Relaxed surfaces of Ag4Ti5 (P4/nmm)

Miller indices refer to the conventional cell with roughly a = 2.9 Å, c = 36.2 Å. A slab's termination, or an adsorbate's site, needn't be the most stable one. Unless it was free, the lattice is the bulk crystal's, which may come from another functional.

A (001) slab with O added as an adsorbate (Ag32OTi40), relaxed in RPBE with the first 64 atoms held:
73
Lattice="5.9 0 0 0 5.9 0 0 0 49.8705" pbc="T T F"
Ag 0.738 0.738 6.139
Ag 3.688 0.738 6.139
Ag 0.738 3.688 6.139
Ag 3.688 3.688 6.139
Ti 2.213 2.213 8.229
Ti 5.163 2.213 8.229
Ti 2.213 5.163 8.229
Ti 5.163 5.163 8.229
Ti 0.738 0.738 10.13
Ti 3.688 0.738 10.13
Ti 0.738 3.688 10.13
Ti 3.688 3.688 10.13
Ag 2.213 2.213 12.265
Ag 5.163 2.213 12.265
Ag 2.213 5.163 12.265
Ag 5.163 5.163 12.265
Ag 0.738 0.738 14.437
Ag 3.688 0.738 14.437
Ag 0.738 3.688 14.437
Ag 3.688 3.688 14.437
Ti 2.213 2.213 16.57
Ti 5.163 2.213 16.57
Ti 2.213 5.163 16.57
Ti 5.163 5.163 16.57
Ti 0.738 0.738 18.463
Ti 3.688 0.738 18.463
Ti 0.738 3.688 18.463
Ti 3.688 3.688 18.463
Ag 2.213 2.213 20.601
Ag 5.163 2.213 20.601
Ag 2.213 5.163 20.601
Ag 5.163 5.163 20.601
Ti 0.738 0.738 22.74
Ti 3.688 0.738 22.74
Ti 0.738 3.688 22.74
Ti 3.688 3.688 22.74
Ti 2.213 2.213 24.634
Ti 5.163 2.213 24.634
Ti 2.213 5.163 24.634
Ti 5.163 5.163 24.634
Ag 0.738 0.738 26.767
Ag 3.688 0.738 26.767
Ag 0.738 3.688 26.767
Ag 3.688 3.688 26.767
Ag 2.213 2.213 28.941
Ag 5.163 2.213 28.941
Ag 2.213 5.163 28.941
Ag 5.163 5.163 28.941
Ti 0.738 0.738 31.074
Ti 3.688 0.738 31.074
Ti 0.738 3.688 31.074
Ti 3.688 3.688 31.074
Ti 2.213 2.213 32.968
Ti 5.163 2.213 32.968
Ti 2.213 5.163 32.968
Ti 5.163 5.163 32.968
Ag 0.738 0.738 35.107
Ag 3.688 0.738 35.107
Ag 0.738 3.688 35.107
Ag 3.688 3.688 35.107
Ti 2.213 2.213 37.245
Ti 5.163 2.213 37.245
Ti 2.213 5.163 37.245
Ti 5.163 5.163 37.245
Ti 0.738 0.738 39.087
Ti 3.688 0.738 39.131
Ti 3.688 3.688 39.087
Ti 0.738 3.688 39.294
Ag 2.331 2.094 41.249
Ag 5.044 2.094 41.249
O 0.738 3.688 41.22
Ag 2.331 5.281 41.249
Ag 5.044 5.281 41.249

A (001) slab with O added as an adsorbate (Ag32OTi40), relaxed in RPBE with the first 64 atoms held:
73
Lattice="5.9 0 0 0 5.9 0 0 0 49.8705" pbc="T T F"
Ag 2.213 2.213 6.139
Ag 5.163 2.213 6.139
Ag 2.213 5.163 6.139
Ag 5.163 5.163 6.139
Ti 0.738 0.738 8.228
Ti 3.688 0.738 8.228
Ti 0.738 3.688 8.228
Ti 3.688 3.688 8.228
Ti 2.213 2.213 10.126
Ti 5.163 2.213 10.126
Ti 2.213 5.163 10.126
Ti 5.163 5.163 10.126
Ag 0.738 0.738 12.264
Ag 3.688 0.738 12.264
Ag 0.738 3.688 12.264
Ag 3.688 3.688 12.264
Ti 2.213 2.213 14.402
Ti 5.163 2.213 14.402
Ti 2.213 5.163 14.402
Ti 5.163 5.163 14.402
Ti 0.738 0.738 16.296
Ti 3.688 0.738 16.296
Ti 0.738 3.688 16.296
Ti 3.688 3.688 16.296
Ag 2.213 2.213 18.43
Ag 5.163 2.213 18.43
Ag 2.213 5.163 18.43
Ag 5.163 5.163 18.43
Ag 0.738 0.738 20.604
Ag 3.688 0.738 20.604
Ag 0.738 3.688 20.604
Ag 3.688 3.688 20.604
Ti 2.213 2.213 22.737
Ti 5.163 2.213 22.737
Ti 2.213 5.163 22.737
Ti 5.163 5.163 22.737
Ti 0.738 0.738 24.631
Ti 3.688 0.738 24.631
Ti 0.738 3.688 24.631
Ti 3.688 3.688 24.631
Ag 2.213 2.213 26.77
Ag 5.163 2.213 26.77
Ag 2.213 5.163 26.77
Ag 5.163 5.163 26.77
Ti 0.738 0.738 28.908
Ti 3.688 0.738 28.908
Ti 0.738 3.688 28.908
Ti 3.688 3.688 28.908
Ti 2.213 2.213 30.8
Ti 5.163 2.213 30.8
Ti 2.213 5.163 30.8
Ti 5.163 5.163 30.8
Ag 0.738 0.738 32.933
Ag 3.688 0.738 32.933
Ag 0.738 3.688 32.933
Ag 3.688 3.688 32.933
Ag 2.213 2.213 35.105
Ag 5.163 2.213 35.105
Ag 2.213 5.163 35.105
Ag 5.163 5.163 35.105
Ti 0.738 0.738 37.241
Ti 3.688 0.738 37.241
Ti 0.738 3.688 37.241
Ti 3.688 3.688 37.241
Ti 5.163 2.213 39.091
Ti 2.213 5.163 39.091
Ti 5.163 5.163 39.129
Ti 2.213 2.213 39.276
O 2.213 2.213 41.207
Ag 0.62 0.62 41.25
Ag 3.806 0.62 41.25
Ag 0.62 3.806 41.25
Ag 3.806 3.806 41.25
